Relaxed surfaces of FeCoSb (I4/m)

Miller indices refer to the conventional cell with roughly a = 10.4 Å, c = 3.8 Å. A slab's termination, or an adsorbate's site, needn't be the most stable one. Unless it was free, the lattice is the bulk crystal's, which may come from another functional.

A (211) slab (24 Co, 24 Fe and 24 Sb atoms, net moment 109.4 μB), relaxed in r2SCAN:
72
Lattice="7.8428 0 0 -1.3124 9.3399 0 0 0 31.628" pbc="T T F"
Co 4.747 0.965 7.851
Sb 6.415 3.298 8.035
Sb 2.219 0.806 8.31
Sb 2.73 5.397 8.268
Co 3.672 3.03 8.354
Fe 2.567 8.036 8.498
Sb 5.133 8.716 8.732
Fe 1.248 3.372 9.182
Fe -0.019 1.417 9.656
Co 5.391 1.884 9.92
Co 4.715 4.39 9.911
Fe 4.004 6.86 10.241
Co 3.05 2.21 10.453
Fe 2.793 9.297 10.509
Fe 6.867 3.537 10.81
Co 2.536 4.587 10.931
Sb 1.46 7.035 10.936
Sb 6.331 6.116 11.034
Sb 1.051 2.257 11.979
Co 4.687 3.247 12
Sb 6.045 0.891 12.194
Fe 0.514 4.91 12.275
Co 4.092 5.685 12.389
Fe 3.2 8.105 12.679
Fe 3.392 1.344 12.815
Co 2.677 3.859 13.318
Fe 6.099 4.795 13.408
Co 2.005 6.237 13.655
Sb 0.921 8.682 14.026
Sb 5.243 7.304 14.127
Sb 4.848 2.842 14.634
Sb 0.359 3.97 14.771
Fe -0.205 6.529 14.804
Co 3.789 5.25 14.962
Co 3.054 7.68 15.474
Fe 3.55 0.851 15.732
Fe 2.543 3.311 15.896
Co 1.726 5.822 16.154
Co 0.992 8.252 16.667
Fe 4.986 6.973 16.824
Sb 5.734 0.192 16.858
Sb 1.245 1.32 16.994
Sb -0.462 6.198 17.501
Sb 3.859 4.82 17.602
Co 2.776 7.265 17.973
Fe 6.524 8.707 18.221
Co 3.416 0.303 18.31
Fe 2.7 2.818 18.813
Fe 1.58 5.397 18.949
Co 0.689 7.817 19.239
Sb 0.048 3.271 19.434
Fe 4.266 8.592 19.353
Co 1.406 0.915 19.628
Sb 5.042 1.905 19.649
Sb 6.292 7.387 20.594
Sb 3.321 6.467 20.692
Co 2.244 8.916 20.697
Fe 7.069 0.626 20.818
Fe 1.987 4.205 21.119
Co 3.043 1.952 21.175
Fe 0.777 6.642 21.387
Co 0.702 2.279 21.708
Co 0.065 9.112 21.718
Fe 6.112 2.746 21.972
Fe 4.845 0.79 22.446
Sb -0.352 4.786 22.896
Fe 2.213 5.467 23.13
Co 2.421 1.132 23.274
Sb 3.874 3.357 23.318
Sb 2.05 8.105 23.36
Sb 7.52 0.864 23.593
Co 1.346 3.198 23.777

A (301) slab (20 Co, 20 Fe and 20 Sb atoms, net moment 90.8 μB), relaxed in r2SCAN with the first 20 atoms held:
60
Lattice="9.4317 0 0 3.2739 8.8452 0 0 0 26.5525" pbc="T T F"
Co 3.612 2.258 11.134
Sb 1.05 1.516 11.19
Sb 5.463 0.261 11.524
Fe 6.126 8.598 11.676
Fe 5.489 6.053 12.298
Sb 2.877 5.545 12.449
Co 4.728 3.549 12.839
Sb 7.29 4.291 12.784
Co 2.28 3.034 13.125
Fe 6.491 1.802 13.302
Fe 9.099 2.485 13.251
Co 3.878 1.253 13.428
Co 1.43 0.738 13.713
Sb 11.573 8.842 13.769
Sb 6.554 7.587 14.103
Fe 3.943 7.079 14.255
Fe 3.306 4.534 14.877
Sb 10.126 4.025 15.028
Co 2.545 2.029 15.418
Sb 5.108 2.771 15.363
Sb 10.663 6.146 7.374
Sb 6.889 7.708 7.415
Sb 2.624 2.513 8.02
Co 8.316 5.762 8.286
Co 5.81 5.548 8.396
Co 7.354 3.694 8.541
Fe 9.868 3.895 8.541
Fe 3.362 5.028 8.551
Sb 7.049 1.307 8.757
Co 4.99 3.205 8.783
Fe 9.27 7.846 8.971
Fe 4.255 0.826 9.217
Sb 4.497 7.238 9.854
Fe 7.175 7.256 10.044
Fe 2.069 3.933 10.443
Co 6.925 4.984 10.381
Fe 8.429 3.017 10.593
Co 4.503 4.635 10.595
Sb 9.479 5.699 10.561
Co 6.043 2.707 10.872
Co 9.546 1.58 15.681
Fe 7.161 1.27 15.959
Sb 9.385 7.433 15.992
Co 4.929 8.497 15.958
Fe 4.089 0.354 16.109
Co 11.938 8.148 16.171
Fe 2.256 5.876 16.508
Sb 4.935 5.894 16.698
Fe 1.903 3.461 17.335
Fe 9.593 5.286 17.582
Co 1.168 1.082 17.769
Sb 8.54 2.98 17.796
Fe 5.722 0.392 18.011
Co 8.235 0.593 18.011
Fe 6.07 8.104 18.001
Co 3.622 7.584 18.156
Co 10.547 7.37 18.266
Sb 3.534 1.774 18.533
Sb 2.543 5.424 19.138
Sb 8.201 6.986 19.179

A (001) slab (24 Co, 24 Fe and 24 Sb atoms, net moment 111.6 μB), relaxed in r2SCAN:
72
Lattice="10.7776 0 0 0 10.7776 0 0 0 23.5415" pbc="T T F"
Sb 3.138 0.791 6.73
Sb 9.987 3.138 6.73
Sb 0.791 7.639 6.73
Sb 7.639 9.987 6.73
Co 5.649 1.117 7.243
Co 1.117 5.128 7.243
Co 9.661 5.649 7.243
Co 5.128 9.661 7.243
Fe 8.064 1.594 7.805
Fe 1.594 2.714 7.805
Fe 9.184 8.064 7.805
Fe 2.714 9.184 7.805
Sb 6.084 3.019 8.923
Sb 3.019 4.694 8.923
Sb 7.758 6.084 8.923
Sb 4.694 7.758 8.923
Co 6.629 0.175 9.124
Fe 3.646 2.15 9.067
Fe 8.628 3.646 9.067
Co 0.175 4.148 9.124
Co 10.603 6.629 9.124
Fe 2.15 7.131 9.067
Fe 7.131 8.628 9.067
Co 4.148 10.603 9.124
Fe 7.607 1.807 10.751
Fe 1.807 3.171 10.751
Fe 8.971 7.607 10.751
Fe 3.171 8.971 10.751
Sb 2.435 0.67 10.919
Co 5.212 1.227 10.87
Sb 10.108 2.435 10.919
Co 9.55 5.212 10.87
Co 1.227 5.565 10.87
Sb 0.67 8.342 10.919
Co 5.565 9.55 10.87
Sb 8.342 10.108 10.919
Sb 6.059 2.953 12.622
Sb 2.953 4.719 12.622
Sb 7.824 6.059 12.622
Sb 4.719 7.824 12.622
Co 6.616 0.176 12.671
Co 0.176 4.161 12.671
Co 10.601 6.616 12.671
Co 4.161 10.601 12.671
Fe 3.582 2.218 12.79
Fe 8.56 3.582 12.79
Fe 2.218 7.195 12.79
Fe 7.195 8.56 12.79
Co 5.214 1.241 14.418
Co 9.537 5.214 14.418
Co 1.241 5.564 14.418
Co 5.564 9.537 14.418
Fe 7.539 1.742 14.474
Fe 1.742 3.239 14.474
Fe 9.035 7.539 14.474
Fe 3.239 9.035 14.474
Sb 2.37 0.695 14.618
Sb 10.083 2.37 14.618
Sb 0.695 8.408 14.618
Sb 8.408 10.083 14.618
Fe 3.795 2.675 15.736
Fe 8.102 3.795 15.736
Fe 2.675 6.982 15.736
Fe 6.982 8.102 15.736
Co 4.272 0.261 16.298
Co 10.517 4.272 16.298
Co 0.261 6.506 16.298
Co 6.506 10.517 16.298
Sb 6.18 2.25 16.812
Sb 2.25 4.598 16.812
Sb 8.527 6.18 16.812
Sb 4.598 8.527 16.812

A (101) slab (16 Co, 16 Fe and 16 Sb atoms, net moment 73.8 μB), relaxed in r2SCAN:
48
Lattice="7.8428 0 0 0.4375 7.8306 0 0 0 28.1564" pbc="T T F"
Co 5.109 3.609 7.281
Sb 6.851 5.458 7.753
Sb 5.344 1.323 8.323
Co 3.217 2.965 8.663
Sb 2.862 6.27 8.721
Fe 1.123 4.303 8.852
Co 4.8 4.669 9.261
Sb 0.995 1.755 9.491
Fe 6.753 3.252 9.535
Fe 5.53 6.892 9.659
Fe 3.254 0.68 9.962
Co 2.692 4.258 10.597
Co 4.593 2.713 10.67
Fe 3.827 6.26 11.317
Fe 0.516 3.491 11.546
Sb 6.178 4.98 11.506
Co 2.533 2.129 11.885
Sb 4.807 0.509 12.143
Sb 1.63 5.603 12.612
Co 3.941 4.022 12.708
Fe 6.035 2.677 12.753
Sb 0.369 1.352 13.185
Fe 2.939 7.735 13.335
Co 1.901 3.411 14.045
Co 3.754 1.937 14.111
Fe 3.154 5.444 14.822
Sb 5.286 3.996 14.971
Co 1.714 1.327 15.449
Fe 7.463 2.672 15.403
Sb 4.463 7.576 15.545
Sb 0.848 4.84 16.013
Co 3.122 3.219 16.271
Fe 5.139 1.857 16.61
Sb 7.32 0.369 16.65
Fe 2.266 6.919 16.84
Co 1.062 2.636 17.487
Co 2.964 1.09 17.559
Fe 2.401 4.668 18.195
Fe 0.563 6.287 18.497
Fe 6.746 2.097 18.622
Sb 4.66 3.593 18.665
Co 0.856 0.679 18.895
Fe 4.532 1.046 19.304
Sb 3.231 6.909 19.435
Co 2.438 2.384 19.494
Sb 0.311 4.026 19.834
Sb 7.085 7.72 20.403
Co 0.547 1.739 20.876

A (411) slab (20 Co, 20 Fe and 20 Sb atoms, net moment 91.3 μB), relaxed in r2SCAN:
60
Lattice="9.4317 0 0 3.9751 10.6808 0 0 0 25.0901" pbc="T T F"
Sb 8.359 8.391 7.213
Fe 4.476 10.461 7.569
Sb 7.366 0.179 7.838
Sb 8.208 4.33 8.063
Co 5.923 8.678 8.137
Co 6.996 6.511 8.302
Co 3.421 8.714 8.54
Sb 11.695 6.413 9.032
Co 4.77 6.746 8.963
Fe 10.311 8.768 8.989
Sb 2.373 0.366 9.236
Fe 5.848 4.613 9.26
Fe 9.062 6.666 9.357
Fe 7.641 2.225 9.582
Fe 7.667 8.778 9.765
Co 9.157 0.067 9.938
Sb 5.026 2.315 10.083
Co 5.115 8.672 10.385
Co 6.668 0.178 10.494
Co 12.077 8.724 10.8
Sb 6.68 6.548 10.933
Fe 4.08 0.213 11.231
Fe 3.925 6.564 11.225
Sb 9.483 2.296 11.351
Sb 9.521 8.662 11.552
Fe 5.366 4.425 11.745
Fe 1.47 0.04 11.764
Co 6.861 2.119 12.077
Sb 2.765 4.382 12.13
Co 12.253 10.661 12.358
Co 4.428 2.311 12.732
Co 5.845 0.173 13.013
Sb 4.484 8.59 12.961
Fe 1.804 2.252 13.326
Fe 11.315 8.548 13.345
Sb 7.16 4.311 13.538
Sb 7.197 10.677 13.739
Fe 8.626 2.078 13.859
Fe 3.324 6.409 13.865
Sb 10.001 6.424 14.157
Co 4.604 4.249 14.29
Co 6.038 2.114 14.596
Co 2.134 4.301 14.705
Sb 11.655 10.657 15.007
Co 3.548 2.224 15.152
Fe 9.014 4.195 15.325
Fe 5.065 0.066 15.509
Fe 7.619 6.306 15.733
Fe 10.832 8.36 15.83
Sb 0.901 1.925 15.854
Fe 6.369 4.205 16.101
Co 2.479 6.227 16.127
Sb 4.986 6.56 16.058
Co 3.828 4.259 16.55
Co 9.685 6.461 16.788
Co 10.758 4.295 16.953
Sb 8.473 8.643 17.027
Sb 5.339 2.113 17.252
Fe 2.773 2.512 17.521
Sb 8.321 4.582 17.877

A (141) slab (20 Co, 20 Fe and 20 Sb atoms, net moment 92.6 μB), relaxed in r2SCAN:
60
Lattice="9.4317 0 0 -3.9751 10.6808 0 0 0 22.9927" pbc="T T F"
Sb 0.426 6.124 6.235
Sb 7.99 0.25 6.873
Sb -0.851 10.077 6.89
Sb 4.167 4.27 6.985
Fe 1.198 8.44 7.287
Co 2.68 6.477 7.356
Co 5.048 6.748 7.436
Co -3.372 9.059 7.411
Fe 1.031 0.759 7.475
Co 3.598 8.602 7.56
Fe -1.266 7.598 7.68
Fe 1.701 4.435 7.878
Sb 5.087 1.274 9.292
Sb 0.611 2.575 9.311
Fe 3.278 3.087 9.263
Fe 3.986 5.62 9.328
Sb 6.737 6.114 9.312
Fe 0.227 9.405 9.338
Fe 2.858 10.059 9.278
Co 5.338 10.591 9.312
Co 2.488 0.494 9.423
Co 4.822 8.066 9.45
Co -2.282 8.831 9.462
Sb 2.105 7.508 9.666
Fe -0.337 1.458 11.445
Co 2.26 2.007 11.386
Sb 7.336 3.382 11.41
Co -2.594 10.359 11.431
Fe 6.495 0.833 11.548
Sb 2.915 4.543 11.457
Fe 5.493 5.249 11.487
Fe 6.121 7.724 11.506
Sb -0.733 8.43 11.536
Co 3.898 0.285 11.606
Co 4.777 2.614 11.562
Sb 4.278 9.591 11.583
Sb 0.078 5.465 13.327
Co 4.464 4.142 13.53
Co 6.792 4.907 13.543
Co 3.67 1.798 13.57
Sb 1.071 1.018 13.701
Co 6.276 2.381 13.681
Fe -0.675 2.914 13.714
Fe 1.955 3.567 13.655
Sb 4.877 6.858 13.68
Fe -1.804 7.353 13.665
Fe -1.096 9.886 13.73
Sb 1.571 10.398 13.681
Fe 0.482 8.537 15.115
Fe 3.449 5.374 15.312
Co -1.416 4.371 15.433
Fe 5.127 1.532 15.517
Co 5.555 3.914 15.582
Co 6.566 6.225 15.557
Co -0.497 6.495 15.637
Fe 0.984 4.532 15.706
Sb -1.984 8.703 16.008
Sb 7.6 2.042 16.12
Sb 3.034 2.896 16.102
Sb 1.756 6.849 16.758

A (121) slab (16 Co, 16 Fe and 16 Sb atoms, net moment 71.8 μB), relaxed in r2SCAN with the first 16 atoms held:
48
Lattice="7.8428 0 0 1.3124 9.3399 0 0 0 25.9094" pbc="T T F"
Sb 6.132 8.621 11.161
Co 2.742 3.287 11.278
Co 4.664 1.89 11.695
Sb 2.585 5.897 11.811
Co 4.811 4.342 12.25
Fe 6.931 3.008 12.564
Fe 4.851 6.975 12.709
Sb 1.263 1.626 12.895
Sb 7.017 5.633 13.014
Fe 3.429 0.284 13.201
Fe 1.349 4.251 13.346
Co 3.469 2.917 13.659
Sb 5.695 1.362 14.098
Co 3.617 5.368 14.215
Co 5.539 3.972 14.632
Sb 3.46 7.978 14.749
Sb 5.066 1.326 7.291
Fe 7.706 0.991 7.881
Sb 4.785 6.755 7.894
Co 2.933 8.537 7.975
Co 2.029 1.397 8.617
Sb 1.861 3.892 8.646
Co 5.119 9.175 8.86
Fe 2.261 6.444 9.05
Co 4.048 2.46 9.409
Fe 6.061 1.143 9.752
Fe 4.074 4.958 9.804
Sb 6.316 3.764 10.032
Sb 1.552 8.847 10.092
Fe 3.93 7.581 10.322
Fe 0.541 2.227 10.368
Co 2.602 0.796 10.804
Co 5.678 6.463 15.106
Fe 7.74 5.031 15.541
Fe 5.663 9.018 15.587
Sb 8.041 7.752 15.817
Sb 1.964 3.495 15.878
Fe 4.207 2.301 16.105
Fe 2.219 6.116 16.157
Co 4.232 4.799 16.501
Fe 6.019 0.815 16.86
Co 4.474 7.424 17.05
Sb 6.42 3.367 17.264
Co 6.251 5.862 17.293
Co 6.66 8.062 17.934
Sb 3.495 0.504 18.016
Fe 8.417 6.268 18.029
Sb 3.214 5.933 18.618
